Relaxed structures: P-4m2 InGaSb2(100) [zincblende (110)] on Pnma MoO3(100)

3 cells of InGaSb2(100) on 6 of MoO3(100), with [011] along [001]; the film is strained by +1.5% and −0.2% in the plane and −0.2% along its normal. The learned potential PET-MAD placed the film on the substrate, for up to three pairs of terminations. DFT then relaxed up to 6 Å on each side of the interface, with the rest of the substrate held and the rest of the film rigid, and the same atoms of each slab alone.

The strained slab of P-4m2 InGaSb2(100) [zincblende (110)] alone (15 Ga, 15 In and 30 Sb atoms), relaxed in r2SCAN+rVV10:
60
Lattice="0 7.8029 0 -11.0606 0 0 0 0 33.6" pbc="T T F"
Sb -0.304 0.853 6.556
Sb -3.991 3.453 6.556
Sb -7.678 6.055 6.557
Ga -8.847 0.507 7.417
Ga -1.473 3.108 7.417
Ga -5.16 5.708 7.417
In -4.878 2.216 8.962
In -8.566 4.817 8.962
In -1.192 7.418 8.961
Sb -7.7 2.13 9.162
Sb -0.327 4.731 9.162
Sb -4.014 7.332 9.162
Ga -8.592 0.869 11.347
Sb -0.23 0.959 11.27
Ga -1.218 3.47 11.347
Sb -3.917 3.559 11.27
Ga -4.905 6.071 11.347
Sb -7.604 6.161 11.27
Sb -7.716 2.111 13.529
In -4.9 2.187 13.53
Sb -0.342 4.712 13.529
In -8.587 4.788 13.53
Sb -4.029 7.313 13.529
In -1.213 7.389 13.53
Ga -8.582 0.89 15.749
Sb -0.214 0.989 15.748
Ga -1.208 3.491 15.749
Sb -3.901 3.59 15.748
Ga -4.895 6.092 15.749
Sb -7.587 6.191 15.748
Sb -7.716 2.111 17.967
In -4.9 2.187 17.967
Sb -0.342 4.712 17.967
In -8.587 4.788 17.967
Sb -4.029 7.313 17.967
In -1.213 7.389 17.967
Ga -8.582 0.89 20.186
Sb -0.214 0.989 20.186
Ga -1.208 3.491 20.186
Sb -3.901 3.59 20.186
Ga -4.895 6.092 20.186
Sb -7.587 6.191 20.186
Sb -7.716 2.111 22.404
In -4.9 2.187 22.405
Sb -0.342 4.712 22.404
In -8.587 4.788 22.405
Sb -4.029 7.313 22.404
In -1.213 7.389 22.405
Sb -0.182 1.024 24.617
Sb -3.869 3.625 24.617
Sb -7.556 6.226 24.617
Ga -8.548 0.925 24.675
Ga -1.174 3.526 24.675
Ga -4.861 6.127 24.675
In -5.156 1.827 26.306
In -8.843 4.428 26.306
In -1.469 7.028 26.306
Sb -7.838 1.936 27.045
Sb -0.464 4.537 27.045
Sb -4.151 7.138 27.045

The interface (15 Ga, 15 In, 36 Mo, 108 O and 30 Sb atoms), relaxed in r2SCAN+rVV10:
204
Lattice="0 7.8029 0 -11.0606 0 0 0 0 56" pbc="T T F"
O -10.141 0.112 6.999
O -6.455 0.112 6.999
O -2.768 0.112 6.999
O -10.141 4.014 6.999
O -6.455 4.014 6.999
O -2.768 4.014 6.999
Mo -10.141 0.282 8.655
Mo -6.454 0.282 8.655
Mo -2.768 0.282 8.655
Mo -10.141 4.184 8.655
Mo -6.454 4.184 8.655
Mo -2.768 4.184 8.655
O -10.143 2.015 8.872
O -6.456 2.015 8.872
O -2.769 2.015 8.872
O -10.143 5.917 8.872
O -6.456 5.917 8.872
O -2.769 5.917 8.872
O -8.299 3.886 9.196
O -4.612 3.886 9.196
O -0.925 3.886 9.196
O -8.299 7.787 9.196
O -4.612 7.787 9.196
O -0.925 7.787 9.196
O -10.143 0.001 11.033
O -6.456 0.001 11.033
O -2.77 0.001 11.033
O -10.143 3.903 11.033
O -6.456 3.903 11.033
O -2.77 3.903 11.033
O -8.3 1.88 11.333
O -4.614 1.88 11.333
O -0.927 1.88 11.333
O -8.3 5.781 11.333
O -4.614 5.781 11.333
O -0.927 5.781 11.333
Mo -8.297 3.609 11.561
Mo -4.61 3.609 11.561
Mo -0.923 3.609 11.561
Mo -8.297 7.51 11.561
Mo -4.61 7.51 11.561
Mo -0.923 7.51 11.561
O -8.296 3.767 13.226
O -4.609 3.767 13.226
O -0.922 3.767 13.226
O -8.296 7.669 13.226
O -4.609 7.669 13.226
O -0.922 7.669 13.226
O -10.139 1.817 13.82
O -6.452 1.817 13.82
O -2.765 1.817 13.82
O -10.139 5.718 13.82
O -6.452 5.718 13.82
O -2.765 5.718 13.82
Mo -10.139 1.651 15.486
Mo -6.452 1.651 15.486
Mo -2.765 1.651 15.486
Mo -10.139 5.553 15.486
Mo -6.452 5.553 15.486
Mo -2.765 5.553 15.486
O -10.139 3.819 15.709
O -6.452 3.819 15.709
O -2.765 3.819 15.709
O -10.139 7.721 15.709
O -6.452 7.721 15.709
O -2.765 7.721 15.709
O -8.296 1.95 16.017
O -4.609 1.95 16.017
O -0.922 1.95 16.017
O -8.296 5.852 16.017
O -4.609 5.852 16.017
O -0.922 5.852 16.017
O -10.139 1.951 17.837
O -6.452 1.951 17.837
O -2.765 1.951 17.837
O -10.139 5.853 17.837
O -6.452 5.853 17.837
O -2.765 5.853 17.837
O -8.296 0.082 18.145
O -4.609 0.082 18.145
O -0.922 0.082 18.145
O -8.296 3.984 18.145
O -4.609 3.984 18.145
O -0.922 3.984 18.145
Mo -8.296 2.25 18.368
Mo -4.609 2.25 18.368
Mo -0.922 2.25 18.368
Mo -8.296 6.152 18.368
Mo -4.609 6.152 18.368
Mo -0.922 6.152 18.368
O -8.296 2.085 20.034
O -4.609 2.085 20.034
O -0.922 2.085 20.034
O -8.296 5.986 20.034
O -4.609 5.986 20.034
O -0.922 5.986 20.034
O -10.139 0.134 20.628
O -6.452 0.134 20.628
O -2.765 0.134 20.628
O -10.139 4.035 20.628
O -6.452 4.035 20.628
O -2.765 4.035 20.628
Mo -10.139 0.299 22.295
Mo -6.442 0.319 22.289
Mo -2.759 0.312 22.289
Mo -10.152 4.217 22.286
Mo -6.46 4.225 22.287
Mo -2.756 4.207 22.292
O -10.133 2.031 22.505
O -6.492 2.049 22.479
O -2.724 2.045 22.496
O -10.201 5.948 22.49
O -2.756 5.942 22.514
O -6.4 5.954 22.481
O -4.585 0.104 22.81
O -4.596 3.886 22.846
O -8.312 3.994 22.775
O -8.301 7.751 22.825
O -0.924 0.043 22.929
O -0.928 3.916 22.877
O -6.453 0.012 24.567
O -10.129 3.946 24.625
O -6.486 3.91 24.554
O -2.767 3.874 24.638
O -10.105 7.763 24.619
O -8.3 1.883 24.655
O -4.602 5.884 24.72
O -2.765 0.067 24.765
O -0.862 1.906 25.135
Mo -8.32 3.584 25.109
Mo -4.623 3.766 25.08
O -0.946 5.846 25.052
Mo -8.277 7.598 25.111
Mo -0.9 0.086 25.214
O -4.67 1.975 25.242
Mo -0.925 4.021 25.198
O -8.25 5.826 25.236
Mo -4.607 7.588 25.198
O -4.655 4.323 26.702
O -8.224 0.294 26.771
O -8.374 3.363 26.78
O -0.926 3.885 26.924
O -4.689 7.418 26.877
O -0.737 7.683 26.987
Sb -7.736 5.287 28.646
Sb -4.109 2.379 28.685
Sb -0.097 0.505 28.867
In -1.441 3.032 28.915
In -8.284 0.139 28.98
In -4.994 5.022 28.984
Sb -0.017 4.368 30.925
Sb -3.788 6.81 30.85
Ga -1.124 6.803 30.923
Sb -7.378 1.827 31.002
Ga -8.356 4.347 30.986
Ga -4.665 1.544 31.07
Sb -0.201 0.237 33.132
In -8.437 0.326 33.141
In -1.047 2.938 33.135
In -4.713 5.481 33.146
Sb -3.856 2.798 33.233
Sb -7.543 5.458 33.236
Ga -4.747 1.596 35.39
Sb -7.44 1.695 35.39
Ga -8.434 4.197 35.39
Sb -0.066 4.296 35.39
Ga -1.061 6.797 35.39
Sb -3.753 6.897 35.39
Sb -0.195 0.216 37.608
In -8.439 0.292 37.609
Sb -3.882 2.817 37.608
In -1.065 2.893 37.609
Sb -7.568 5.418 37.608
In -4.752 5.494 37.609
Ga -4.747 1.596 39.828
Sb -7.44 1.695 39.827
Ga -8.434 4.197 39.828
Sb -0.066 4.296 39.827
Ga -1.061 6.797 39.828
Sb -3.753 6.897 39.827
Sb -0.195 0.216 42.046
In -8.439 0.292 42.046
Sb -3.882 2.817 42.046
In -1.065 2.893 42.046
Sb -7.568 5.418 42.046
In -4.752 5.494 42.046
Ga -4.747 1.596 44.265
Sb -7.44 1.695 44.264
Ga -8.434 4.197 44.265
Sb -0.066 4.296 44.264
Ga -1.061 6.797 44.265
Sb -3.753 6.897 44.264
Sb -0.163 0.259 46.432
Sb -3.849 2.86 46.432
Sb -7.536 5.461 46.432
In -8.392 0.354 46.586
In -1.018 2.955 46.586
In -4.705 5.556 46.586
Ga -4.994 1.242 48.169
Ga -8.681 3.843 48.169
Ga -1.307 6.444 48.169
Sb -7.524 1.571 49.008
Sb -0.15 4.172 49.008
Sb -3.837 6.773 49.008

The strained slab of P-4m2 InGaSb2(100) [zincblende (110)] alone (15 Ga, 15 In and 30 Sb atoms), relaxed in r2SCAN+rVV10:
60
Lattice="0 7.8029 0 -11.0606 0 0 0 0 33.6" pbc="T T F"
Sb -3.984 2.481 6.573
Sb -7.671 5.082 6.574
Sb -0.297 7.683 6.574
In -1.291 2.385 7.289
In -4.978 4.986 7.289
In -8.664 7.587 7.289
Ga -4.691 1.489 8.94
Ga -8.378 4.091 8.94
Ga -1.005 6.691 8.94
Sb -7.388 1.581 8.981
Sb -0.015 4.182 8.981
Sb -3.702 6.783 8.981
Sb -0.171 0.062 11.2
In -8.408 0.151 11.199
Sb -3.858 2.663 11.2
In -1.034 2.752 11.199
Sb -7.545 5.264 11.2
In -4.721 5.353 11.199
Ga -4.722 1.453 13.418
Sb -7.414 1.552 13.417
Ga -8.409 4.054 13.418
Sb -0.041 4.153 13.417
Ga -1.035 6.655 13.418
Sb -3.728 6.754 13.417
In -8.414 0.149 15.637
Sb -0.169 0.074 15.636
Sb -3.856 2.675 15.636
In -1.04 2.751 15.637
Sb -7.543 5.276 15.636
In -4.727 5.351 15.637
Ga -4.722 1.453 17.855
Sb -7.414 1.552 17.855
Ga -8.409 4.054 17.855
Sb -0.041 4.153 17.855
Ga -1.035 6.655 17.855
Sb -3.728 6.754 17.855
In -8.414 0.149 20.074
Sb -0.169 0.074 20.073
Sb -3.856 2.675 20.073
In -1.04 2.751 20.074
Sb -7.543 5.276 20.073
In -4.727 5.351 20.074
Ga -4.722 1.453 22.293
Sb -7.414 1.552 22.292
Ga -8.409 4.054 22.293
Sb -0.041 4.153 22.292
Ga -1.035 6.655 22.293
Sb -3.728 6.754 22.292
Sb -0.138 0.116 24.46
Sb -3.824 2.717 24.46
Sb -7.511 5.318 24.46
In -8.366 0.211 24.614
In -0.993 2.812 24.614
In -4.679 5.413 24.614
Ga -4.969 1.099 26.197
Ga -8.656 3.7 26.197
Ga -1.282 6.301 26.197
Sb -7.498 1.428 27.036
Sb -0.125 4.029 27.036
Sb -3.812 6.63 27.036
